Relaxed structures from a DFT study of Si on As's site at the Ga core of the 30° Shockley partial in GaAs (F-43m)

They can include metastable forms and reference structures, such as a clean host or a free molecule. Learned potentials proposed many of the starting structures, and made any amorphous part.

The defect in the dipole's cell (As287Ga288Si, charge -1), relaxed in r2SCAN:
576
Lattice="21.4436 -19.6645 0.9696 20.3312 19.6645 -0.8532 0 0 16.0337" pbc="T T T"
As 12.495 9.409 -0.361
Ga 28.722 10.221 -0.286
As 17.199 6.137 -0.184
As 24.152 6.12 -0.152
Ga 19.523 6.942 -0.152
Ga 26.457 6.934 -0.206
As 19.489 9.394 -0.163
As 26.427 9.386 -0.21
Ga 14.836 10.212 -0.233
Ga 21.807 10.201 -0.158
As 14.858 12.675 -0.206
Ga 24.112 13.471 -0.15
As 21.915 2.851 -0.072
Ga 17.266 3.688 -0.119
Ga 24.22 3.67 -0.098
As 21.803 12.658 -0.122
Ga 17.193 13.484 -0.132
As 24.135 15.928 -0.075
Ga 22.028 0.401 0.045
As 17.252 15.943 -0.046
Ga 19.583 16.774 -0.019
As 12.97 -0.454 0.142
Ga 15.215 0.419 0.052
Ga 26.863 -2.859 0.236
Ga 12.986 -2.915 0.288
As 31.644 -3.586 0.395
Ga 10.727 -6.306 0.47
Ga 31.626 -6.069 0.495
As 10.756 -3.896 0.477
As 8.391 -7.009 0.596
Ga 6.097 -2.904 0.721
Ga 34.002 -2.808 0.861
As 6.139 -0.428 0.86
Ga 3.9 0.441 0.967
As 41.224 -0.424 1.099
Ga 38.935 0.413 1.16
As 4.218 2.885 1.204
As 34.163 -0.365 1.278
Ga 6.58 3.687 1.266
As 6.635 6.145 1.368
Ga 34.489 3.748 1.506
As 34.526 6.191 1.536
Ga 8.982 6.931 1.556
Ga 11.328 10.253 1.617
As 11.428 2.812 1.683
As 32.19 2.995 1.675
As 13.693 6.134 1.722
Ga 29.908 6.994 1.672
As 29.894 9.434 1.693
As 9.582 -0.622 1.765
Ga 13.746 3.679 1.798
Ga 27.68 3.677 1.849
As 27.623 6.132 1.79
Ga 16.026 6.949 1.81
As 16.003 9.404 1.786
As 22.96 9.388 1.845
Ga 18.337 10.206 1.843
Ga 25.269 10.196 1.805
As 25.261 12.65 1.836
As 18.435 2.86 1.911
As 25.384 2.854 1.91
Ga 20.749 3.675 1.921
As 20.68 6.124 1.864
Ga 22.993 6.935 1.853
As 18.339 12.666 1.876
Ga 20.66 13.479 1.898
As 23.221 -0.423 2.046
As 30.044 -0.41 1.955
Ga 25.521 0.402 2.008
As 20.708 15.939 1.978
Ga 23.023 16.77 1.959
As 16.278 -0.412 2.113
Ga 11.765 0.398 2.075
Ga 18.577 0.414 2.069
As 18.73 -16.786 2.209
Ga 21.041 -15.956 2.176
As 21.044 -3.684 2.19
Ga 16.409 -2.864 2.216
Ga 23.357 -2.871 2.191
As 21.105 -13.501 2.251
Ga 16.497 -12.667 2.312
Ga 23.425 -12.683 2.261
As 16.502 -10.217 2.335
As 23.448 -10.227 2.289
Ga 18.81 -9.403 2.291
Ga 25.773 -9.414 2.333
As 18.789 -6.951 2.274
As 25.768 -6.958 2.306
Ga 21.101 -6.136 2.257
As 14.116 -3.702 2.307
As 28.053 -3.68 2.285
Ga 30.376 -2.823 2.321
Ga 14.154 -6.156 2.352
Ga 28.095 -6.136 2.378
Ga 9.554 -3.011 2.409
Ga 32.171 0.654 2.377
As 30.447 -10.258 2.482
Ga 11.877 -9.441 2.466
As 11.861 -6.998 2.496
As 32.795 -6.935 2.534
Ga 7.229 -6.204 2.616
As 7.249 -3.758 2.67
Ga 7.492 0.414 2.747
Ga 35.141 -6.153 2.758
As 35.192 -3.693 2.842
Ga 37.549 -2.888 2.936
As 2.832 -0.427 2.976
Ga 0.548 0.42 3.036
As 37.79 -0.433 3.145
Ga 35.508 0.367 3.243
As 7.794 2.828 3.259
As 35.616 2.858 3.46
Ga 10.169 3.588 3.608
As 10.163 6.073 3.593
Ga 33.377 6.99 3.561
As 12.491 9.406 3.646
Ga 31.083 3.846 3.69
As 31.05 6.261 3.68
Ga 12.495 6.933 3.701
Ga 28.737 10.221 3.717
As 14.929 2.858 3.846
As 28.841 2.86 3.842
As 17.195 6.132 3.832
Ga 26.462 6.946 3.799
As 26.437 9.397 3.796
Ga 14.828 10.214 3.783
As 14.85 12.681 3.805
As 21.92 2.849 3.932
Ga 17.258 3.681 3.897
Ga 24.22 3.672 3.908
As 24.158 6.124 3.856
Ga 19.523 6.949 3.869
As 19.479 9.401 3.85
Ga 21.802 10.196 3.861
As 21.812 12.659 3.89
Ga 17.185 13.489 3.888
Ga 24.123 13.479 3.86
As 24.179 15.942 3.931
Ga 22.063 0.403 4.04
Ga 28.914 0.38 3.979
As 17.233 15.947 3.971
Ga 19.562 16.772 3.997
As 19.767 -0.416 4.064
As 26.628 -0.423 4.057
Ga 15.058 0.415 4.087
As 22.183 -16.782 4.173
Ga 17.577 -15.962 4.231
Ga 24.511 -15.952 4.184
As 17.577 -3.688 4.217
As 24.532 -3.692 4.22
Ga 19.879 -2.866 4.184
As 12.733 -0.433 4.198
As 17.638 -13.503 4.299
As 24.583 -13.497 4.269
Ga 19.948 -12.682 4.264
Ga 26.915 -12.684 4.332
As 19.964 -10.225 4.292
Ga 22.28 -9.409 4.29
As 15.327 -6.962 4.341
As 22.265 -6.955 4.271
Ga 17.63 -6.139 4.279
Ga 24.587 -6.144 4.295
Ga 12.939 -2.882 4.3
Ga 26.85 -2.866 4.253
As 13.049 -10.239 4.438
As 26.949 -10.223 4.351
Ga 15.348 -9.41 4.351
As 29.3 -6.934 4.408
As 31.662 -3.585 4.4
Ga 29.285 -9.407 4.46
Ga 10.668 -6.142 4.487
Ga 31.634 -6.069 4.501
As 10.636 -3.662 4.501
As 8.383 -6.994 4.604
Ga 6.165 -2.905 4.723
As 6.414 -0.439 4.818
Ga 34.045 -2.847 4.855
Ga 4.088 0.416 4.939
Ga 32.257 0.649 4.86
As 41.153 -0.424 5.129
Ga 38.865 0.415 5.202
As 4.247 2.874 5.202
As 34.381 -0.432 5.274
Ga 6.595 3.678 5.26
As 6.646 6.139 5.365
Ga 34.51 3.753 5.485
As 34.534 6.194 5.544
As 32.228 2.974 5.638
Ga 8.987 6.931 5.558
Ga 11.332 10.254 5.626
As 11.384 2.787 5.713
As 13.68 6.116 5.734
Ga 29.899 7.004 5.71
As 29.889 9.441 5.715
Ga 13.723 3.655 5.816
Ga 27.668 3.683 5.828
As 27.615 6.138 5.799
Ga 16.017 6.946 5.826
As 16.006 9.402 5.781
Ga 25.264 10.19 5.809
As 30.244 -0.352 5.948
As 18.44 2.86 5.917
As 25.374 2.856 5.92
Ga 20.753 3.679 5.923
As 20.677 6.118 5.88
Ga 22.982 6.943 5.856
As 22.964 9.393 5.862
Ga 18.362 10.176 5.912
As 25.256 12.643 5.851
As 18.339 12.651 5.87
Ga 20.655 13.475 5.909
Ga 18.594 0.415 6.04
Ga 25.482 0.404 6.047
As 20.716 15.938 5.975
Ga 23.029 16.777 5.953
As 16.302 -0.419 6.06
As 23.193 -0.423 6.075
As 18.715 -16.785 6.221
Ga 21.031 -15.954 6.188
As 21.04 -3.685 6.205
Ga 16.409 -2.869 6.209
Ga 23.352 -2.871 6.204
As 21.1 -13.498 6.261
Ga 16.502 -12.665 6.319
Ga 23.42 -12.675 6.271
As 16.503 -10.215 6.348
As 23.449 -10.22 6.297
Ga 18.811 -9.402 6.302
Ga 25.777 -9.406 6.343
As 18.787 -6.95 6.288
As 25.776 -6.948 6.314
Ga 14.159 -6.16 6.346
Ga 21.099 -6.137 6.269
As 14.118 -3.708 6.285
As 28.077 -3.66 6.289
Ga 30.405 -2.786 6.319
Ga 11.623 0.386 6.272
Ga 11.874 -9.445 6.442
As 11.863 -7.003 6.437
Ga 28.107 -6.122 6.384
As 30.451 -10.258 6.49
As 32.794 -6.934 6.546
Ga 7.222 -6.217 6.634
Ga 9.52 -3.009 6.626
As 7.224 -3.775 6.716
Ga 35.139 -6.153 6.779
As 35.179 -3.691 6.879
As 2.87 -0.417 6.915
Ga 7.348 0.435 6.948
Ga 37.531 -2.88 6.959
Ga 0.58 0.421 6.992
As 37.707 -0.417 7.202
As 9.514 -0.615 7.256
Ga 35.413 0.444 7.334
As 7.757 2.855 7.287
As 35.6 2.902 7.481
Ga 10.148 3.606 7.631
As 10.155 6.084 7.605
Ga 33.369 6.994 7.568
Ga 31.084 3.728 7.675
As 31.069 6.181 7.677
Ga 12.492 6.936 7.708
As 12.498 9.408 7.656
Ga 28.718 10.22 7.731
As 28.813 2.884 7.839
As 17.21 6.129 7.833
Ga 26.448 6.936 7.811
As 26.424 9.387 7.808
Ga 14.845 10.204 7.783
As 14.864 12.67 7.811
Ga 29 0.44 7.912
As 14.945 2.85 7.851
As 21.912 2.852 7.945
Ga 17.257 3.692 7.898
Ga 24.214 3.677 7.918
As 24.144 6.126 7.865
Ga 19.519 7.022 7.865
Si 19.488 9.394 7.853
Ga 21.729 10.179 7.857
As 21.815 12.649 7.895
Ga 17.204 13.477 7.884
Ga 24.106 13.477 7.867
As 24.139 15.933 7.942
As 26.7 -0.41 8.033
As 17.253 15.939 7.97
Ga 19.583 16.774 7.998
As 19.724 -0.413 8.081
Ga 15.212 0.415 8.069
Ga 22.026 0.404 8.061
As 22.191 -16.782 8.172
Ga 17.578 -15.957 8.247
Ga 24.52 -15.954 8.182
As 17.56 -3.683 8.228
As 24.542 -3.684 8.225
Ga 19.865 -2.862 8.194
As 12.967 -0.458 8.159
As 17.638 -13.499 8.31
As 24.586 -13.499 8.268
Ga 19.948 -12.68 8.275
Ga 26.921 -12.694 8.333
As 19.968 -10.224 8.301
Ga 22.284 -9.407 8.299
As 22.272 -6.952 8.279
Ga 17.617 -6.136 8.29
Ga 24.593 -6.138 8.301
Ga 12.984 -2.918 8.305
Ga 26.862 -2.858 8.253
As 13.028 -10.22 8.447
As 26.951 -10.23 8.357
Ga 15.336 -9.41 8.361
As 15.311 -6.957 8.352
As 29.296 -6.937 8.418
As 31.646 -3.587 8.411
Ga 29.285 -9.411 8.467
Ga 10.725 -6.307 8.487
Ga 31.628 -6.07 8.512
As 10.755 -3.897 8.494
As 8.389 -7.009 8.613
Ga 6.098 -2.9 8.738
Ga 34.005 -2.81 8.878
As 6.139 -0.425 8.877
Ga 3.9 0.442 8.984
As 41.225 -0.424 9.116
Ga 38.936 0.412 9.176
As 4.218 2.886 9.221
As 34.164 -0.366 9.295
Ga 6.579 3.688 9.283
As 6.636 6.145 9.386
Ga 34.488 3.747 9.522
As 34.526 6.19 9.553
Ga 8.982 6.931 9.573
Ga 11.332 10.252 9.633
As 11.427 2.811 9.699
As 32.19 2.994 9.691
As 13.693 6.134 9.737
Ga 29.905 6.994 9.689
As 29.891 9.434 9.711
As 9.581 -0.622 9.783
Ga 13.744 3.68 9.812
As 27.62 6.134 9.806
Ga 16.025 6.957 9.81
As 16.01 9.411 9.809
As 22.963 9.396 9.845
Ga 18.368 10.187 9.789
Ga 25.264 10.194 9.825
As 18.435 2.86 9.925
As 25.381 2.856 9.926
Ga 20.75 3.679 9.942
Ga 27.677 3.678 9.866
As 20.674 6.116 9.866
Ga 22.978 6.945 9.871
As 25.261 12.649 9.85
As 18.336 12.657 9.899
Ga 20.653 13.477 9.898
As 30.044 -0.41 9.971
Ga 25.519 0.405 10.025
As 20.709 15.939 9.994
Ga 23.022 16.772 9.974
As 16.277 -0.414 10.13
As 23.219 -0.42 10.064
Ga 11.764 0.398 10.092
Ga 18.576 0.415 10.085
As 18.73 -16.787 10.225
Ga 21.041 -15.956 10.192
As 21.043 -3.684 10.206
Ga 16.408 -2.865 10.233
Ga 23.356 -2.869 10.208
As 21.105 -13.501 10.268
Ga 16.496 -12.668 10.329
Ga 23.425 -12.683 10.278
As 23.448 -10.226 10.306
Ga 18.81 -9.403 10.307
Ga 25.774 -9.414 10.349
As 18.788 -6.951 10.29
As 25.768 -6.957 10.322
Ga 21.101 -6.135 10.273
As 14.115 -3.703 10.324
As 28.053 -3.679 10.301
Ga 30.376 -2.823 10.337
As 16.501 -10.217 10.352
Ga 14.153 -6.157 10.369
Ga 28.095 -6.135 10.394
Ga 9.553 -3.011 10.426
Ga 32.171 0.653 10.392
As 30.449 -10.258 10.5
Ga 11.874 -9.441 10.484
As 11.86 -6.998 10.513
As 32.797 -6.935 10.552
Ga 7.228 -6.204 10.633
As 7.249 -3.758 10.687
Ga 35.144 -6.156 10.77
Ga 7.492 0.415 10.764
As 35.194 -3.695 10.859
Ga 37.552 -2.892 10.952
As 2.832 -0.425 10.993
Ga 0.548 0.42 11.053
As 37.792 -0.436 11.163
Ga 35.509 0.365 11.26
As 7.794 2.829 11.276
As 35.617 2.856 11.477
Ga 10.169 3.589 11.625
As 10.163 6.073 11.611
Ga 33.377 6.989 11.578
Ga 31.083 3.846 11.706
As 31.05 6.261 11.696
Ga 12.495 6.933 11.713
As 12.491 9.407 11.668
Ga 28.737 10.221 11.738
As 17.195 6.132 11.837
Ga 26.462 6.946 11.817
As 26.436 9.397 11.816
Ga 14.828 10.215 11.786
As 14.85 12.681 11.823
As 14.929 2.858 11.86
As 28.841 2.86 11.858
Ga 17.258 3.681 11.907
Ga 24.22 3.673 11.926
As 24.158 6.124 11.868
Ga 19.523 6.949 11.863
As 19.48 9.401 11.855
Ga 21.802 10.196 11.856
As 21.813 12.66 11.895
Ga 17.186 13.488 11.892
Ga 24.123 13.48 11.871
As 24.179 15.942 11.946
Ga 28.914 0.379 11.995
As 21.92 2.848 11.952
As 17.233 15.946 11.994
Ga 19.562 16.772 12.01
As 19.767 -0.416 12.08
As 26.628 -0.423 12.073
Ga 15.058 0.416 12.103
Ga 22.064 0.403 12.061
As 22.183 -16.782 12.19
Ga 17.577 -15.963 12.247
Ga 24.511 -15.952 12.201
As 17.577 -3.688 12.234
As 24.532 -3.692 12.236
Ga 19.879 -2.866 12.201
As 12.733 -0.433 12.215
As 17.638 -13.503 12.315
As 24.582 -13.497 12.286
Ga 19.948 -12.682 12.281
Ga 26.915 -12.684 12.349
As 19.964 -10.225 12.309
Ga 22.28 -9.409 12.306
As 22.265 -6.955 12.287
Ga 17.63 -6.139 12.296
Ga 24.587 -6.144 12.311
Ga 12.939 -2.882 12.317
Ga 26.85 -2.866 12.269
As 26.949 -10.223 12.367
Ga 15.348 -9.41 12.368
As 15.327 -6.962 12.358
As 29.3 -6.934 12.425
As 31.662 -3.585 12.416
As 13.049 -10.24 12.455
Ga 29.285 -9.407 12.476
Ga 10.668 -6.143 12.505
Ga 31.634 -6.068 12.516
As 10.636 -3.662 12.518
As 8.383 -6.994 12.621
Ga 6.165 -2.905 12.739
As 6.414 -0.439 12.835
Ga 34.045 -2.848 12.87
Ga 32.258 0.648 12.876
Ga 4.088 0.416 12.955
As 41.153 -0.425 13.146
Ga 38.865 0.415 13.219
As 4.247 2.873 13.219
As 34.381 -0.432 13.291
Ga 6.595 3.677 13.277
As 6.645 6.139 13.382
Ga 34.511 3.753 13.501
As 34.534 6.194 13.561
Ga 8.987 6.931 13.575
Ga 11.327 10.255 13.642
As 11.386 2.788 13.73
As 32.229 2.974 13.654
As 13.68 6.117 13.75
Ga 29.902 7.004 13.727
As 29.892 9.441 13.732
Ga 13.726 3.655 13.83
Ga 27.671 3.682 13.845
As 27.618 6.137 13.815
Ga 16.017 6.939 13.825
As 16 9.397 13.805
Ga 25.267 10.192 13.83
As 18.441 2.861 13.931
As 25.377 2.854 13.936
Ga 20.754 3.675 13.943
As 20.682 6.124 13.882
Ga 22.995 6.934 13.873
As 22.959 9.386 13.863
Ga 18.336 10.201 13.858
As 25.255 12.644 13.865
As 18.342 12.661 13.894
Ga 20.663 13.478 13.908
As 30.245 -0.353 13.964
As 20.716 15.939 13.991
Ga 23.03 16.776 13.967
As 16.303 -0.418 14.076
As 23.195 -0.426 14.093
Ga 18.595 0.414 14.057
Ga 25.484 0.401 14.064
As 18.715 -16.785 14.238
Ga 21.031 -15.955 14.204
As 21.04 -3.686 14.221
Ga 16.41 -2.869 14.226
Ga 23.353 -2.873 14.221
As 21.1 -13.499 14.278
Ga 16.503 -12.665 14.335
Ga 23.419 -12.676 14.288
As 23.449 -10.22 14.314
Ga 18.811 -9.402 14.319
As 18.787 -6.95 14.305
As 25.776 -6.948 14.33
Ga 21.099 -6.137 14.286
As 14.119 -3.707 14.302
As 28.077 -3.66 14.305
Ga 30.404 -2.786 14.335
Ga 11.625 0.387 14.289
As 16.504 -10.215 14.364
Ga 25.776 -9.406 14.359
Ga 14.16 -6.159 14.363
Ga 28.106 -6.122 14.4
As 30.448 -10.258 14.508
Ga 11.877 -9.444 14.459
As 11.865 -7.002 14.454
As 32.791 -6.933 14.563
Ga 9.52 -3.009 14.643
Ga 7.223 -6.217 14.65
As 7.223 -3.775 14.732
Ga 35.135 -6.15 14.792
As 35.177 -3.689 14.896
As 2.87 -0.419 14.932
Ga 37.529 -2.877 14.975
Ga 0.58 0.42 15.009
Ga 7.349 0.434 14.965
As 37.707 -0.416 15.22
As 9.515 -0.615 15.273
As 7.757 2.854 15.304
Ga 35.412 0.444 15.351
As 35.6 2.903 15.498
Ga 10.149 3.606 15.648
As 10.156 6.085 15.622
Ga 33.371 6.994 15.584
Ga 31.086 3.727 15.692
As 31.071 6.18 15.694
Ga 12.493 6.936 15.725
Ga 29.002 0.438 15.929
As 14.95 2.856 15.868
As 28.815 2.883 15.856
As 26.702 -0.412 16.05
As 19.725 -0.414 16.098
As 22.191 -16.783 16.189
Ga 24.519 -15.955 16.199
As 17.561 -3.683 16.245
As 24.543 -3.686 16.242
Ga 19.866 -2.864 16.211
Ga 17.578 -15.957 16.264
As 17.637 -13.499 16.327
As 24.586 -13.499 16.285
Ga 19.948 -12.68 16.292
As 19.968 -10.224 16.318
Ga 22.284 -9.407 16.316
As 22.272 -6.953 16.295
Ga 17.618 -6.136 16.307
Ga 24.593 -6.14 16.318
Ga 26.92 -12.695 16.35
As 26.948 -10.23 16.374
Ga 15.338 -9.409 16.377
As 15.312 -6.957 16.369
As 29.295 -6.937 16.435
As 13.03 -10.22 16.464
Ga 29.281 -9.411 16.484
